Relaxed crystal structures

HfTaN (P-3m1), relaxed in r2SCAN:
{"group": "P-3m1", "cell": {"a": 3.145, "c": 10.019}, "sites": [["Hf", "2d", "1/3", "2/3", 0.1275], ["Ta", "2d", "1/3", "2/3", 0.6181], ["N", "2c", 0, 0, 0.2603]]}

Hf4ZrN5 (R-3m), relaxed in r2SCAN:
{"group": "R-3m", "cell": {"a": 3.207, "c": 39.364}, "sites": [["Zr", "3a", 0, 0, 0], ["Hf", "6c", 0, 0, 0.1996], ["Hf", "6c", 0, 0, 0.4002], ["N", "6c", 0, 0, 0.1003], ["N", "6c", 0, 0, 0.2982], ["N", "3b", 0, 0, 0.5]]}
